Relaxed crystal structures

Nb4Te17I4 (C2/c), relaxed in r2SCAN+rVV10:
{"group": "C2/c", "cell": {"a": 16.177, "b": 8.267, "c": 26.641, "beta": 103.87}, "sites": [["Nb", "8f", 0.0776, 0.1961, 0.3286], ["Nb", "8f", 0.1907, 0.2141, 0.4429], ["Te", "4e", 0, 0.9448, 0.25], ["Te", "8f", 0.0274, 0.3872, 0.4006], ["Te", "8f", 0.0573, 0.0255, 0.9076], ["Te", "8f", 0.08, 0.4531, 0.8212], ["Te", "8f", 0.0992, 0.2035, 0.2239], ["Te", "8f", 0.128, 0.304, 0.5306], ["Te", "8f", 0.1991, 0.0433, 0.8676], ["Te", "8f", 0.2242, 0.4747, 0.9884], ["Te", "8f", 0.2297, 0.372, 0.3533], ["I", "8f", 0.1105, 0.1486, 0.0553], ["I", "8f", 0.1508, 0.4387, 0.7051]]}

Nb4SiTe4 (Pbam), relaxed in r2SCAN+rVV10:
{"group": "Pbam", "cell": {"a": 10.637, "b": 18.399, "c": 4.834}, "sites": [["Si", "4e", 0, 0, 0.25], ["Nb", "4h", 0.2093, 0.0346, 0.5], ["Nb", "4h", 0.9384, 0.1202, 0.5], ["Nb", "4g", 0.1043, 0.1097, 0], ["Nb", "4g", 0.809, 0.0609, 0], ["Te", "4g", 0.357, 0.0609, 0], ["Te", "4g", 0.8977, 0.2067, 0], ["Te", "4h", 0.1775, 0.1872, 0.5], ["Te", "4h", 0.6716, 0.1039, 0.5]]}

Ta3NbSiTe4 (Pbam), relaxed in r2SCAN+rVV10:
{"group": "Pbam", "cell": {"a": 10.649, "b": 18.484, "c": 4.802}, "sites": [["Si", "4e", 0, 0, 0.2504], ["Nb", "4h", 0.2076, 0.0344, 0.5], ["Ta", "4h", 0.9387, 0.1187, 0.5], ["Ta", "4g", 0.1031, 0.1084, 0], ["Ta", "4g", 0.8108, 0.0598, 0], ["Te", "4g", 0.3563, 0.0609, 0], ["Te", "4g", 0.8971, 0.2057, 0], ["Te", "4h", 0.1762, 0.1872, 0.5], ["Te", "4h", 0.6721, 0.1037, 0.5]]}

CsNbMo2Te3 (P21/m), relaxed in r2SCAN+rVV10:
{"group": "P2_1/m", "cell": {"a": 10.083, "b": 4.668, "c": 10.21, "beta": 119.35}, "sites": [["Cs", "2e", 0.6718, 0.25, 0.3393], ["Nb", "2e", 0.1744, 0.25, 0.0248], ["Mo", "2e", 0.9752, 0.25, 0.1321], ["Mo", "2e", 0.8674, 0.25, 0.8444], ["Te", "2e", 0.2905, 0.25, 0.3443], ["Te", "2e", 0.6514, 0.25, 0.9485], ["Te", "2e", 0.0508, 0.25, 0.705]]}

Cs2Nb3Tc3Te6 (P-6), relaxed in r2SCAN+rVV10:
{"group": "P-6", "cell": {"a": 10.152, "c": 4.624}, "sites": [["Cs", "1e", "2/3", "1/3", 0], ["Cs", "1d", "1/3", "2/3", 0.5], ["Nb", "3j", 0.166, 0.0238, 0], ["Tc", "3k", 0.8381, 0.9761, 0.5], ["Te", "3j", 0.2995, 0.35, 0], ["Te", "3k", 0.7123, 0.662, 0.5]]}

Na2Nb3Tc3Te6 (P-6), relaxed in r2SCAN+rVV10:
{"group": "P-6", "cell": {"a": 9.271, "c": 4.617}, "sites": [["Na", "1e", "2/3", "1/3", 0], ["Na", "1d", "1/3", "2/3", 0.5], ["Nb", "3j", 0.1881, 0.0452, 0], ["Tc", "3k", 0.8163, 0.9551, 0.5], ["Te", "3j", 0.3071, 0.3938, 0], ["Te", "3k", 0.7106, 0.6171, 0.5]]}

Na2Nb3Tc3Te6 (P-6), relaxed in r2SCAN:
{"group": "P-6", "cell": {"a": 9.417, "c": 4.628}, "sites": [["Na", "1e", "2/3", "1/3", 0], ["Na", "1d", "1/3", "2/3", 0.5], ["Nb", "3j", 0.1854, 0.0447, 0], ["Tc", "3k", 0.819, 0.9556, 0.5], ["Te", "3j", 0.3022, 0.3893, 0], ["Te", "3k", 0.715, 0.6224, 0.5]]}

Nb5Te4 (I4/m), relaxed in r2SCAN+rVV10:
{"group": "I4/m", "cell": {"a": 10.334, "c": 3.682}, "sites": [["Nb", "2a", 0, 0, 0], ["Nb", "8h", 0.3123, 0.3804, 0], ["Te", "8h", 0.0609, 0.2857, 0]]}

Li2Nb3Tc3Te6 (P-6), relaxed in r2SCAN+rVV10:
{"group": "P-6", "cell": {"a": 9.081, "c": 4.601}, "sites": [["Li", "1e", "2/3", "1/3", 0], ["Li", "1d", "1/3", "2/3", 0.5], ["Nb", "3j", 0.1939, 0.0524, 0], ["Tc", "3k", 0.8103, 0.9479, 0.5], ["Te", "3j", 0.3061, 0.4051, 0], ["Te", "3k", 0.7134, 0.6052, 0.5]]}

In2Nb3Tc3Te6 (P-6), relaxed in r2SCAN+rVV10:
{"group": "P-6", "cell": {"a": 9.435, "c": 4.615}, "sites": [["In", "1e", "2/3", "1/3", 0], ["In", "1d", "1/3", "2/3", 0.5], ["Nb", "3j", 0.1809, 0.0335, 0], ["Tc", "3k", 0.8232, 0.9668, 0.5], ["Te", "3j", 0.3122, 0.3829, 0], ["Te", "3k", 0.7006, 0.6301, 0.5]]}

SrNbMo2Te3 (Pm), relaxed in r2SCAN:
{"group": "Pm", "cell": {"a": 9.431, "b": 4.675, "c": 9.462, "beta": 119.72}, "sites": [["Sr", "1a", 0.6667, 0, 0.3333], ["Sr", "1b", 0.3313, 0.5, 0.6608], ["Nb", "1a", 0.1804, 0, 0.0331], ["Nb", "1a", 0.9631, 0, 0.1395], ["Mo", "1a", 0.8606, 0, 0.8207], ["Mo", "1b", 0.141, 0.5, 0.1739], ["Mo", "1b", 0.825, 0.5, 0.9583], ["Mo", "1b", 0.035, 0.5, 0.8569], ["Te", "1a", 0.3128, 0, 0.3839], ["Te", "1a", 0.6137, 0, 0.9148], ["Te", "1a", 0.0692, 0, 0.6821], ["Te", "1b", 0.3832, 0.5, 0.0708], ["Te", "1b", 0.9173, 0.5, 0.2976], ["Te", "1b", 0.6954, 0.5, 0.6162]]}

Na2Nb3Tc3Te6 (Pm), relaxed in r2SCAN+rVV10:
{"group": "Pm", "cell": {"a": 9.073, "b": 4.622, "c": 9.465, "beta": 119.95}, "sites": [["Na", "1a", 0.6667, 0, 0.3333], ["Na", "1b", 0.3113, 0.5, 0.6296], ["Nb", "1a", 0.1805, 0, 0.0322], ["Nb", "1a", 0.9491, 0, 0.1314], ["Tc", "1a", 0.8537, 0, 0.8053], ["Nb", "1b", 0.8103, 0.5, 0.9388], ["Tc", "1b", 0.0393, 0.5, 0.8483], ["Tc", "1b", 0.1377, 0.5, 0.1733], ["Te", "1a", 0.3069, 0, 0.3762], ["Te", "1a", 0.5941, 0, 0.8811], ["Te", "1a", 0.0732, 0, 0.6868], ["Te", "1b", 0.7087, 0.5, 0.6025], ["Te", "1b", 0.3818, 0.5, 0.0784], ["Te", "1b", 0.9022, 0.5, 0.2821]]}

Na2Nb3Tc3Te6 (P31), relaxed in r2SCAN+rVV10:
{"group": "P3_1", "cell": {"a": 9.276, "c": 13.874}, "sites": [["Na", "3a", 0.6713, 0.3384, 0], ["Na", "3a", 0.3343, 0.6616, 0.1666], ["Nb", "3a", 0.185, 0.0435, -0.0024], ["Nb", "3a", 0.9552, 0.1409, 0.0012], ["Tc", "3a", 0.8589, 0.8145, -0.0002], ["Nb", "3a", 0.0418, 0.8677, 0.1666], ["Tc", "3a", 0.8123, 0.9555, 0.1668], ["Tc", "3a", 0.1432, 0.189, 0.1661], ["Te", "3a", 0.3067, 0.3933, -0.0012], ["Te", "3a", 0.6097, 0.8988, 0.0025], ["Te", "3a", 0.0771, 0.6934, -0.0028], ["Te", "3a", 0.9081, 0.2927, 0.1664], ["Te", "3a", 0.693, 0.6188, 0.162], ["Te", "3a", 0.3903, 0.1057, 0.1703]]}
